Relaxed structures from a DFT study of these cases:
- HfCl4 adsorbed on a full inhibitor layer of butylphosphonic acid (bound by BuPO3H2 → PC4H10O3* + ½ H2; 5.4 per nm²) on bare W(110)
- the reaction HfCl4 → HfCl3* + Cl* at a full inhibitor layer of butylphosphonic acid (bound by BuPO3H2 → PC4H10O3* + ½ H2; 5.4 per nm²) on bare W(110)
- the reaction [C4H10O3P]H* + HfCl4 → [C4H10O3P]HfCl3* + HCl at a full inhibitor layer of butylphosphonic acid (bound by BuPO3H2 → PC4H10O3* + ½ H2; 5.4 per nm²) on bare W(110)
- HfCl4 adsorbed on a full inhibitor layer of butylphosphonic acid (bound by BuPO3H2 → PC4H10O3* + ½ H2; 5.4 per nm²), less one molecule per cell, on bare W(110)
- the reaction HfCl4 → HfCl3* + Cl* at a full inhibitor layer of butylphosphonic acid (bound by BuPO3H2 → PC4H10O3* + ½ H2; 5.4 per nm²), less one molecule per cell, on bare W(110)

They can include metastable forms and reference structures, such as a clean host or a free molecule. Learned potentials proposed many of the starting structures, and made any amorphous part.

A slab (C32Cl4H80HfO24P8W84), relaxed in r2SCAN+rVV10 with the first 42 atoms held:
233
Lattice="12.9382 0 0 -5.9863 11.47 0 0 0 32.5" pbc="T T F"
W 3.862 0.273 6
W 11.586 0.819 6
W 6.373 1.365 6
W 1.159 1.912 6
W 8.883 2.458 6
W 3.669 3.004 6
W -1.545 3.55 6
W 6.179 4.096 6
W 0.965 4.643 6
W 8.69 5.189 6
W 3.476 5.735 6
W -1.738 6.281 6
W 5.986 6.827 6
W 0.772 7.374 6
W 8.497 7.92 6
W 3.283 8.466 6
W -1.931 9.012 6
W 5.793 9.558 6
W 0.579 10.104 6
W -4.635 10.651 6
W 3.09 11.197 6
W 0 0 8.235
W 7.724 0.546 8.235
W 2.51 1.092 8.235
W 10.235 1.639 8.235
W 5.021 2.185 8.235
W -0.193 2.731 8.235
W 7.531 3.277 8.235
W 2.317 3.823 8.235
W 10.042 4.37 8.235
W 4.828 4.916 8.235
W -0.386 5.462 8.235
W 7.338 6.008 8.235
W 2.124 6.554 8.235
W -3.09 7.101 8.235
W 4.635 7.647 8.235
W -0.579 8.193 8.235
W 7.145 8.739 8.235
W 1.931 9.285 8.235
W -3.283 9.832 8.235
W 4.441 10.378 8.235
W -0.772 10.924 8.235
W 3.858 0.277 10.473
W 11.593 0.82 10.459
W 6.376 1.365 10.482
W 1.157 1.903 10.475
W 8.897 2.452 10.464
W 3.676 3.022 10.469
W -1.546 3.529 10.469
W 6.182 4.102 10.469
W 0.969 4.662 10.458
W 8.694 5.182 10.466
W 3.489 5.745 10.456
W -1.731 6.291 10.465
W 5.981 6.821 10.477
W 0.771 7.392 10.475
W 8.491 7.917 10.47
W 3.272 8.452 10.465
W -1.936 9.025 10.469
W 5.783 9.548 10.476
W 0.569 10.102 10.475
W -4.642 10.648 10.47
W 3.092 11.191 10.473
W 7.716 0.534 12.637
W 2.478 1.1 12.634
W -0.241 2.724 12.616
W 2.369 3.865 12.588
W 10.021 4.382 12.631
W -0.382 5.447 12.594
W -3.063 7.133 12.629
W 4.442 10.358 12.577
W -0.005 0.015 12.669
W 10.251 1.621 12.723
W 5.066 2.174 12.672
W 7.57 3.279 12.654
W 4.858 4.905 12.734
W 7.366 5.995 12.673
W 2.089 6.546 12.656
W 4.606 7.624 12.694
W -0.578 8.18 12.702
W 7.134 8.73 12.671
W 1.943 9.322 12.699
W -3.289 9.863 12.651
W -0.808 10.914 12.676
Cl 2.402 2.551 14.667
O 10.133 1.49 14.836
O 5.247 2.116 14.791
O 7.594 3.159 14.753
O 9.79 4.69 14.841
O 5.077 4.978 14.824
O 7.573 5.993 14.75
O 1.683 6.699 14.772
O -0.401 8.091 14.834
O 7.233 8.746 14.808
O 1.877 9.238 14.833
Cl -0.235 4.055 14.923
O -3.119 7.16 14.927
O 4.485 7.433 14.871
O -0.873 10.833 14.891
O 6.949 11.25 14.935
O 7.362 0.686 15.02
O -3.126 9.631 15.001
H -3.102 8.593 15.101
H 0.703 11.431 15.115
P 6.658 2.126 15.331
P 1.048 8.054 15.317
P 8.961 5.972 15.358
H 4.732 8.814 15.396
H -0.246 0.574 15.546
H 2.362 6.184 15.502
H 10.037 4.027 15.551
P 6.628 9.853 15.615
P 4.583 6.118 15.693
O 5.075 9.729 15.736
P -2.071 10.528 15.761
O 3.039 0.253 16.172
P 10.525 1.645 16.266
O 3.204 5.753 16.31
O 12.06 1.438 16.545
H 3.367 1.118 16.613
O 10.433 3.105 16.805
H 6.588 6.725 16.801
H 8.597 0.487 16.953
H -1.538 8.623 17.03
C 6.671 2.42 17.096
H 2.392 4.771 17.109
H 7.8 5.107 17.139
C 8.771 5.606 17.109
C 5.561 6.59 17.127
C 1.182 7.872 17.105
H 5.98 3.266 17.183
C 7.363 9.934 17.243
H -4.799 10.701 17.176
H 4.058 11.031 17.208
C 9.611 0.554 17.343
H 7.676 2.8 17.314
H 9.502 4.827 17.302
H 1.283 6.803 17.267
H 5.175 7.597 17.324
H 7.877 8.974 17.349
C -1.538 9.693 17.254
Hf -0.42 3.351 17.424
H -0.491 9.991 17.372
O 3.542 2.313 17.523
Cl -0.984 5.714 17.51
H 3.265 8.262 17.48
H 0.226 8.114 17.552
H 2.248 9.673 17.65
O 1.761 4.187 17.672
C 2.292 8.599 17.849
H 5.288 0.974 17.902
H 6.979 0.529 18.117
C 6.279 1.368 18.124
O 1.051 2.01 18.172
H -3.114 7.164 18.176
P 2.359 2.802 18.277
C 8.899 6.59 18.266
H 8.069 7.3 18.289
H 6.17 4.978 18.448
H 4.449 5.278 18.432
C 5.424 5.775 18.414
H 6.027 11.191 18.365
H -3.29 9.539 18.499
H 5.654 9.475 18.498
C -2.3 9.991 18.542
C 6.474 10.2 18.455
H -2.46 11.07 18.649
C 9.683 1.019 18.794
H 9.151 1.968 18.905
H 10.717 1.255 19.047
H 2.751 6.245 19.294
H 5.567 2.879 19.44
C 2.178 8.342 19.358
C 6.25 2.027 19.502
H 9.736 5.037 19.469
H 1.018 6.494 19.456
H 7.999 5.181 19.614
C 8.925 5.764 19.555
H 6.522 7.18 19.617
H 4.794 7.432 19.618
H -1.393 8.379 19.644
H 2.205 11.129 19.574
H 7.237 2.45 19.722
Cl -1.171 3.382 19.714
C 5.564 6.655 19.654
C 7.294 10.141 19.737
H -4.853 10.896 19.677
C 9.197 0.012 19.82
C 1.993 6.882 19.756
H 1.338 8.922 19.753
H 7.798 9.17 19.794
C -1.554 9.459 19.76
H -0.557 9.911 19.781
H 3.857 10.603 19.769
H 3.068 8.738 19.852
C 2.854 3.058 19.983
H 3.643 3.817 19.958
H 3.363 2.122 20.239
H 4.836 0.676 20.4
C 5.808 1.112 20.628
H 6.503 0.286 20.785
H 1.316 4.328 20.811
C 9.118 6.559 20.833
H 2.077 6.77 20.84
H -2.85 7.057 20.833
H 1.031 2.622 21.03
C 1.814 3.383 21.044
H 6.169 5.067 21.01
C 5.451 5.89 20.963
H 8.345 7.322 20.969
C 6.473 10.368 20.994
H 6.023 11.362 20.984
H 4.451 5.469 21.082
H -3.244 9.251 21.107
H 5.666 9.634 21.083
C -2.273 9.742 21.073
C 9.219 0.584 21.231
H -2.448 10.812 21.209
H 8.531 1.426 21.324
H 10.213 0.954 21.488
H 5.719 1.654 21.573
H 9.087 5.905 21.707
H 5.636 6.54 21.821
H -1.691 9.39 21.927
H 7.093 10.292 21.891
H 2.947 11.304 21.973
C 2.428 3.451 22.437
H 3.222 4.206 22.458
H 2.912 2.494 22.664
H 0.912 4.734 23.302
H 0.597 3.015 23.51
C 1.386 3.77 23.5
H 1.826 3.811 24.498

A slab (C28Cl4H70HfO21P7W84), relaxed in r2SCAN+rVV10 with the first 42 atoms held:
215
Lattice="12.9382 0 0 -5.9863 11.47 0 0 0 32.5" pbc="T T F"
W 3.862 0.273 6
W 11.586 0.819 6
W 6.373 1.365 6
W 1.159 1.912 6
W 8.883 2.458 6
W 3.669 3.004 6
W -1.545 3.55 6
W 6.179 4.096 6
W 0.965 4.643 6
W 8.69 5.189 6
W 3.476 5.735 6
W -1.738 6.281 6
W 5.986 6.827 6
W 0.772 7.374 6
W 8.497 7.92 6
W 3.283 8.466 6
W -1.931 9.012 6
W 5.793 9.558 6
W 0.579 10.104 6
W -4.635 10.651 6
W 3.09 11.197 6
W 0 0 8.235
W 7.724 0.546 8.235
W 2.51 1.092 8.235
W 10.235 1.639 8.235
W 5.021 2.185 8.235
W -0.193 2.731 8.235
W 7.531 3.277 8.235
W 2.317 3.823 8.235
W 10.042 4.37 8.235
W 4.828 4.916 8.235
W -0.386 5.462 8.235
W 7.338 6.008 8.235
W 2.124 6.554 8.235
W -3.09 7.101 8.235
W 4.635 7.647 8.235
W -0.579 8.193 8.235
W 7.145 8.739 8.235
W 1.931 9.285 8.235
W -3.283 9.832 8.235
W 4.441 10.378 8.235
W -0.772 10.924 8.235
W -1.542 3.548 10.436
W 3.863 0.282 10.47
W 11.586 0.826 10.473
W 6.373 1.367 10.478
W 1.153 1.909 10.473
W 8.893 2.459 10.463
W 3.665 3.014 10.482
W 6.184 4.099 10.479
W 0.971 4.64 10.479
W 8.692 5.19 10.474
W 3.482 5.737 10.48
W -1.726 6.284 10.451
W 5.981 6.819 10.486
W 0.787 7.394 10.464
W 8.488 7.909 10.455
W 3.287 8.458 10.477
W -1.935 9.018 10.45
W 5.786 9.552 10.489
W 0.572 10.105 10.465
W -4.649 10.654 10.464
W 3.08 11.183 10.457
W 7.727 0.552 12.642
W 10.238 1.639 12.573
W 10.063 4.371 12.642
W -0.398 5.454 12.552
W -3.052 7.12 12.632
W -3.312 9.816 12.589
W 0.001 0.03 12.686
W 2.536 1.066 12.659
W 5.048 2.192 12.678
W -0.218 2.733 12.703
W 7.571 3.277 12.655
W 2.33 3.828 12.654
W 4.844 4.908 12.734
W 7.378 6 12.69
W 2.069 6.566 12.677
W 4.61 7.61 12.697
W -0.583 8.188 12.671
W 7.125 8.725 12.681
W 1.939 9.328 12.676
W 4.442 10.373 12.657
W -0.793 10.922 12.651
O 5.223 2.19 14.809
O -0.199 2.716 14.839
O 4.974 5.005 14.823
O 7.63 6.013 14.839
O -3.006 7.141 14.788
O -0.462 8.15 14.794
O 7.027 8.839 14.82
O 1.845 9.293 14.776
O 6.878 11.405 14.825
O 2.75 0.857 14.85
O 7.605 3.178 14.885
O 1.657 6.768 14.911
O 4.55 7.492 14.908
O -3.278 9.834 14.888
O -0.996 10.936 14.904
O 9.766 4.605 14.98
O 4.747 10.08 14.99
O 7.345 0.722 15.1
H 2.695 2.549 15.067
O 2.271 3.452 15.069
H 9.067 3.895 15.081
H -2.932 8.925 15.083
H 4.401 9.15 15.114
H 0.703 11.457 15.167
P 9.057 6.031 15.336
P 0.983 8.143 15.285
P 6.34 10.09 15.332
P -2.433 11.131 15.347
P 6.619 2.143 15.39
H 0.897 5.632 15.444
P 0.799 3.413 15.704
P 4.697 6.196 15.723
O 0.464 4.89 16.013
H 2.624 6.228 15.98
O 3.388 5.968 16.571
H 6.613 7.1 16.728
H -1.63 5.574 16.791
H 6.489 5.386 17.004
C 5.92 6.318 17.042
H 0.856 1.525 17.083
C 9.221 6.092 17.119
C 0.988 8.296 17.08
H 2.417 9.901 17.059
C 6.387 10.076 17.126
C -2.592 11.159 17.143
C 6.385 2.269 17.166
H 2.463 0.231 17.331
H 11.675 0.642 17.328
C 0.912 2.599 17.288
H 5.622 3.051 17.274
H 0.108 8.901 17.313
H 3.109 8.33 17.421
H -3.41 9.18 17.408
H 7.439 10.207 17.408
H 4.197 0.31 17.548
H 5.907 1.334 17.48
H 8.695 5.23 17.536
C -2.24 6.077 17.543
H 8.703 6.977 17.493
H 0.834 7.313 17.537
H 6.096 9.076 17.462
H 3.046 2.595 17.561
H -1.869 7.104 17.584
C 2.249 8.975 17.619
H 4.457 10.901 17.596
H 8.118 3.437 17.684
H -1.694 9.282 17.73
H -0.001 2.866 17.832
C 5.509 11.135 17.789
C -2.64 9.815 17.861
H 8.287 1.74 18.064
C 7.573 2.572 18.071
C 2.16 2.962 18.093
H 2.278 4.05 18.144
C 5.399 6.561 18.458
H 4.734 7.432 18.489
H 0.116 5.147 18.662
H 10.644 4.328 18.78
H 4.782 5.715 18.778
H 1.362 11.277 18.832
C -2.03 5.387 18.887
H 7.103 7.672 19.138
C 2.169 9.294 19.108
H 0.134 10.07 19.233
H 7.26 5.941 19.341
C -2.936 9.983 19.348
C 5.756 11.212 19.291
H 1.812 1.323 19.443
H 6.312 3.634 19.436
C -0.603 5.515 19.399
C 6.551 6.771 19.434
C 1.16 10.388 19.436
H 12.791 0.007 19.47
H 10.964 1.746 19.542
C 2.121 2.373 19.498
C 7.082 2.854 19.49
H 3.16 9.601 19.457
H -3.909 10.477 19.461
H -2.722 5.798 19.63
H -0.35 6.559 19.603
H 4.217 1.878 19.662
H -3.693 7.982 19.681
H 1.922 8.375 19.658
H 5.614 10.218 19.735
H 9.783 0.471 19.847
H -2.198 10.661 19.792
H 6.572 1.962 19.87
C 10.833 0.749 19.974
H -1.973 8.165 20.022
H 1.349 2.888 20.082
H 8.666 4.188 20.132
C -2.943 8.66 20.095
C 3.467 2.464 20.199
H 3.823 3.496 20.236
H -0.456 4.958 20.327
C 8.163 3.28 20.47
H 1.206 10.678 20.488
H 8.923 2.508 20.59
C 6.107 6.9 20.882
H 11.03 0.818 21.045
H 5.399 7.723 21.002
Cl 2.526 5.94 21.124
H 3.419 2.09 21.223
H 5.611 5.987 21.22
H -3.165 8.797 21.155
H 7.737 3.484 21.454
H 6.954 7.088 21.544
Cl -0.097 8.38 22.314
Cl 3.527 9.43 22.461
Hf 2.069 7.633 22.643
Cl 2.249 6.758 24.77

A slab (C28Cl4H70HfO21P7W84), relaxed in r2SCAN+rVV10 with the first 42 atoms held:
215
Lattice="12.9382 0 0 -5.9863 11.47 0 0 0 32.5" pbc="T T F"
W 3.862 0.273 6
W 11.586 0.819 6
W 6.373 1.365 6
W 1.159 1.912 6
W 8.883 2.458 6
W 3.669 3.004 6
W -1.545 3.55 6
W 6.179 4.096 6
W 0.965 4.643 6
W 8.69 5.189 6
W 3.476 5.735 6
W -1.738 6.281 6
W 5.986 6.827 6
W 0.772 7.374 6
W 8.497 7.92 6
W 3.283 8.466 6
W -1.931 9.012 6
W 5.793 9.558 6
W 0.579 10.104 6
W -4.635 10.651 6
W 3.09 11.197 6
W 0 0 8.235
W 7.724 0.546 8.235
W 2.51 1.092 8.235
W 10.235 1.639 8.235
W 5.021 2.185 8.235
W -0.193 2.731 8.235
W 7.531 3.277 8.235
W 2.317 3.823 8.235
W 10.042 4.37 8.235
W 4.828 4.916 8.235
W -0.386 5.462 8.235
W 7.338 6.008 8.235
W 2.124 6.554 8.235
W -3.09 7.101 8.235
W 4.635 7.647 8.235
W -0.579 8.193 8.235
W 7.145 8.739 8.235
W 1.931 9.285 8.235
W -3.283 9.832 8.235
W 4.441 10.378 8.235
W -0.772 10.924 8.235
W -1.541 3.548 10.437
W 3.863 0.282 10.468
W 11.586 0.825 10.471
W 6.373 1.366 10.478
W 1.152 1.909 10.473
W 8.893 2.458 10.461
W 3.665 3.013 10.48
W 6.184 4.1 10.476
W 0.97 4.64 10.476
W 8.693 5.19 10.475
W 3.483 5.737 10.477
W -1.727 6.284 10.454
W 5.982 6.821 10.486
W 0.785 7.395 10.462
W 8.488 7.908 10.459
W 3.285 8.46 10.478
W -1.936 9.018 10.454
W 5.787 9.552 10.489
W 0.574 10.104 10.467
W -4.647 10.652 10.465
W 3.08 11.181 10.458
W 7.726 0.549 12.643
W 10.24 1.637 12.57
W 7.571 3.277 12.647
W 2.328 3.828 12.649
W 10.064 4.37 12.644
W -0.4 5.45 12.55
W -3.053 7.117 12.643
W -3.312 9.816 12.595
W 0.004 0.026 12.684
W 2.536 1.066 12.655
W 5.049 2.195 12.677
W -0.216 2.728 12.704
W 4.845 4.911 12.73
W 7.378 5.999 12.694
W 2.069 6.566 12.665
W 4.609 7.616 12.695
W -0.585 8.189 12.672
W 7.124 8.724 12.685
W 1.935 9.325 12.691
W 4.441 10.374 12.658
W -0.794 10.923 12.65
O 2.747 0.88 14.848
O 5.233 2.192 14.832
O 4.987 5.023 14.82
O 7.625 6.001 14.844
O 1.652 6.727 14.846
O -3.006 7.116 14.806
O -0.469 8.129 14.801
O 7.021 8.842 14.838
O 1.836 9.26 14.829
O 6.89 11.405 14.807
O -0.175 2.671 14.855
O 7.616 3.168 14.859
O 4.548 7.511 14.89
O -3.263 9.854 14.928
O -0.981 10.956 14.872
H 2.722 2.602 15.047
O 2.274 3.493 15.032
O 9.758 4.585 14.984
O 4.747 10.098 14.99
O 7.368 0.709 15.054
H 9.055 3.875 15.069
H -2.88 8.959 15.102
H 4.397 9.169 15.107
H 0.744 11.433 15.143
P 9.051 6.007 15.346
P 0.977 8.088 15.289
P 6.341 10.103 15.333
P -2.411 11.169 15.334
P 6.642 2.126 15.372
H 0.862 5.61 15.403
P 0.81 3.416 15.693
P 4.697 6.219 15.709
H 2.623 6.204 15.907
O 0.418 4.885 15.978
O 3.375 5.988 16.534
H 6.6 7.138 16.74
H 11.752 0.772 17.029
C 5.891 6.368 17.05
H 1.22 1.588 17.098
H 6.447 5.428 17.054
C 9.173 6.066 17.138
C 0.996 8.019 17.094
C 6.377 10.171 17.127
C -2.483 11.229 17.127
C 6.534 2.228 17.159
H -1.652 6.52 17.157
C 1.03 2.649 17.289
H -2.014 4.824 17.307
H 3.013 8.765 17.262
H 3.858 0.749 17.435
H 5.9 3.102 17.357
H 8.503 3.077 17.393
H 1.181 6.979 17.379
H -2.009 9.148 17.401
H 7.435 10.213 17.411
H -3.548 11.188 17.376
H 5.972 1.351 17.497
H 8.812 7.051 17.456
H -0.003 8.26 17.456
H 5.985 9.232 17.53
H 3.088 3.237 17.581
H 8.489 5.329 17.567
C -2.341 5.816 17.635
H 1.79 9.975 17.559
H -0.646 10.236 17.574
H 4.534 11.162 17.638
C 2.04 8.922 17.742
C 5.608 11.375 17.68
H 8.401 1.388 17.842
H 0.064 2.714 17.8
C -1.705 10.118 17.819
C 7.866 2.343 17.899
C 2.135 3.302 18.12
H 1.931 4.373 18.216
C 5.31 6.652 18.434
H 4.663 7.534 18.401
H 4.657 5.826 18.735
C 12.003 0.257 19.106
H 0.12 0.555 19.109
H 11.153 2.256 19.053
C -2.236 5.914 19.153
H 6.99 7.742 19.23
C 2.157 8.654 19.235
H -0.098 6.281 19.262
H -3.725 8.935 19.301
C -1.882 10.082 19.334
H 2.536 1.626 19.416
C 7.674 2.753 19.358
H 7.154 3.72 19.387
H -0.54 4.579 19.367
H 2.463 7.612 19.384
H 4.128 9.521 19.441
C 2.285 2.69 19.507
H 7.092 6.011 19.458
H -2.524 6.921 19.476
C 6.395 6.856 19.487
H -3.977 10.665 19.53
H 9.973 5.231 19.607
C 11.151 1.37 19.697
C -0.839 5.588 19.666
H 1.171 8.75 19.705
H -1.236 9.296 19.738
H 5.957 10.837 19.743
H 10.112 1.048 19.797
H 5.879 1.604 19.807
H 8.654 2.92 19.814
H 4.315 3.393 19.806
C -3.318 9.831 19.78
H 2.814 10.627 19.835
H -1.518 11.021 19.768
C 3.143 9.589 19.91
H 1.323 2.734 20.031
H 7.382 0.755 20.156
C 6.897 1.734 20.181
C 3.35 3.411 20.322
H 3.078 4.459 20.47
H 11.503 1.672 20.686
H -0.786 5.643 20.755
C 5.827 7 20.892
H -3.375 9.686 20.86
H 5.155 7.858 20.96
H 3.28 9.364 20.971
H 6.821 2.038 21.226
H 5.253 6.113 21.172
H 3.489 2.958 21.305
H 6.616 7.137 21.633
Cl 1.916 6.643 22.25
Cl 0.33 10.095 22.345
Hf 1.664 8.583 23.49
Cl 3.741 9.509 23.915
Cl 0.636 8.056 25.485

A slab (C28H70O21P7W84), relaxed in r2SCAN+rVV10 with the first 42 atoms held:
210
Lattice="12.9382 0 0 -5.9863 11.47 0 0 0 30" pbc="T T F"
W 3.862 0.273 6
W 11.586 0.819 6
W 6.373 1.365 6
W 1.159 1.912 6
W 8.883 2.458 6
W 3.669 3.004 6
W -1.545 3.55 6
W 6.179 4.096 6
W 0.965 4.643 6
W 8.69 5.189 6
W 3.476 5.735 6
W -1.738 6.281 6
W 5.986 6.827 6
W 0.772 7.374 6
W 8.497 7.92 6
W 3.283 8.466 6
W -1.931 9.012 6
W 5.793 9.558 6
W 0.579 10.104 6
W -4.635 10.651 6
W 3.09 11.197 6
W 0 0 8.235
W 7.724 0.546 8.235
W 2.51 1.092 8.235
W 10.235 1.639 8.235
W 5.021 2.185 8.235
W -0.193 2.731 8.235
W 7.531 3.277 8.235
W 2.317 3.823 8.235
W 10.042 4.37 8.235
W 4.828 4.916 8.235
W -0.386 5.462 8.235
W 7.338 6.008 8.235
W 2.124 6.554 8.235
W -3.09 7.101 8.235
W 4.635 7.647 8.235
W -0.579 8.193 8.235
W 7.145 8.739 8.235
W 1.931 9.285 8.235
W -3.283 9.832 8.235
W 4.441 10.378 8.235
W -0.772 10.924 8.235
W -1.541 3.548 10.438
W 3.863 0.282 10.468
W 11.586 0.824 10.472
W 6.372 1.366 10.478
W 1.152 1.909 10.473
W 8.893 2.458 10.462
W 3.665 3.013 10.48
W 6.184 4.1 10.477
W 0.971 4.64 10.476
W 8.693 5.19 10.474
W 3.484 5.736 10.477
W -1.728 6.285 10.454
W 5.982 6.821 10.485
W 0.785 7.395 10.463
W 8.488 7.908 10.459
W 3.285 8.46 10.48
W -1.936 9.018 10.454
W 5.787 9.552 10.489
W 0.574 10.105 10.469
W -4.647 10.652 10.465
W 3.08 11.181 10.458
W 7.727 0.55 12.644
W 10.238 1.637 12.571
W 7.57 3.278 12.646
W 2.329 3.828 12.648
W 10.065 4.37 12.643
W -0.399 5.45 12.551
W -3.053 7.118 12.642
W -3.311 9.815 12.595
W -0.794 10.922 12.65
W 0.004 0.025 12.684
W 2.535 1.066 12.655
W 5.047 2.195 12.677
W -0.216 2.729 12.702
W 4.844 4.911 12.728
W 7.378 6 12.693
W 2.069 6.565 12.666
W 4.609 7.616 12.693
W -0.583 8.189 12.674
W 7.124 8.725 12.685
W 1.937 9.326 12.691
W 4.44 10.375 12.658
O 5.226 2.194 14.834
O 4.983 5.024 14.825
O 7.624 6.002 14.846
O -3.003 7.117 14.809
O -0.465 8.129 14.808
O 7.02 8.841 14.844
O 1.842 9.259 14.836
O 6.888 11.406 14.811
O 2.746 0.879 14.852
O -0.177 2.672 14.859
O 7.613 3.172 14.864
O 1.655 6.726 14.854
O 4.544 7.513 14.894
O -3.262 9.851 14.933
O -0.978 10.954 14.879
H 2.721 2.596 15.043
O 2.277 3.489 15.036
O 9.757 4.584 14.985
O 4.743 10.099 14.989
O 7.361 0.712 15.063
H 9.051 3.875 15.064
H -2.874 8.956 15.098
H 4.393 9.17 15.104
H 0.729 11.439 15.139
P 9.051 6.008 15.341
P 0.982 8.088 15.291
P 6.337 10.103 15.331
P -2.411 11.167 15.332
P 6.636 2.13 15.37
H 0.869 5.613 15.408
P 0.812 3.415 15.691
P 4.696 6.221 15.71
H 2.625 6.206 15.92
O 0.426 4.885 15.984
O 3.379 5.991 16.546
H 6.599 7.149 16.732
H 11.728 0.773 17.011
H 6.461 5.438 17.041
C 5.898 6.373 17.045
H 1.22 1.584 17.094
C 9.175 6.064 17.135
C 0.997 8.02 17.1
C 6.364 10.176 17.126
C -2.49 11.231 17.127
C 6.518 2.238 17.158
H -1.651 6.524 17.151
C 1.028 2.644 17.287
H 5.881 3.112 17.347
H -2.007 4.826 17.287
H 3.02 8.739 17.306
H 3.849 0.753 17.432
H 8.483 3.09 17.402
H 1.179 6.98 17.385
H -2.011 9.153 17.411
H 7.421 10.225 17.415
H -3.556 11.191 17.368
H 5.954 1.362 17.494
H 8.815 7.048 17.455
H -0.004 8.264 17.455
H 5.973 9.238 17.531
H 1.809 9.974 17.542
H 3.084 3.23 17.592
H 8.493 5.325 17.564
C -2.336 5.813 17.626
H -0.654 10.246 17.605
H 4.515 11.16 17.628
C 5.587 11.38 17.67
H 0.06 2.706 17.794
C 2.038 8.922 17.756
C -1.718 10.124 17.832
H 8.381 1.404 17.854
C 7.844 2.358 17.906
C 2.128 3.297 18.123
H 1.924 4.369 18.215
C 5.328 6.647 18.434
H 4.667 7.521 18.412
H 4.691 5.812 18.742
H 11.127 2.274 19.005
C 11.98 0.278 19.092
H 0.097 0.574 19.093
C -2.224 5.896 19.143
H -0.088 6.267 19.226
H 6.997 7.765 19.209
H -0.524 4.565 19.332
C 2.11 8.695 19.26
H -3.756 8.933 19.267
C -1.923 10.09 19.345
H 2.537 1.628 19.425
C 7.643 2.772 19.362
H 7.127 3.741 19.385
H 7.139 6.037 19.428
H 2.385 7.649 19.448
C 2.267 2.688 19.512
H -2.515 6.899 19.479
C 6.425 6.867 19.471
H 4.11 9.475 19.545
H -4.024 10.659 19.498
H 9.992 5.205 19.596
C -0.821 5.571 19.641
C 11.131 1.403 19.667
H 1.113 8.832 19.696
H 5.929 10.866 19.74
H 10.093 1.083 19.78
H 5.837 1.636 19.794
H 8.619 2.935 19.827
H 4.276 3.438 19.837
H -1.281 9.306 19.76
C -3.366 9.829 19.76
H 2.837 10.668 19.763
H -1.575 11.034 19.782
C 3.102 9.624 19.941
H 1.297 2.714 20.022
H 7.331 0.778 20.161
C 6.851 1.76 20.18
C 3.307 3.424 20.346
H 3.009 4.464 20.503
H 11.489 1.726 20.647
H -0.756 5.621 20.73
H -3.449 9.678 20.837
C 5.88 6.994 20.887
H 5.181 7.829 20.967
H 3.14 9.465 21.021
H 6.765 2.07 21.223
H 5.342 6.087 21.177
H 3.45 2.962 21.324
H 6.679 7.156 21.613
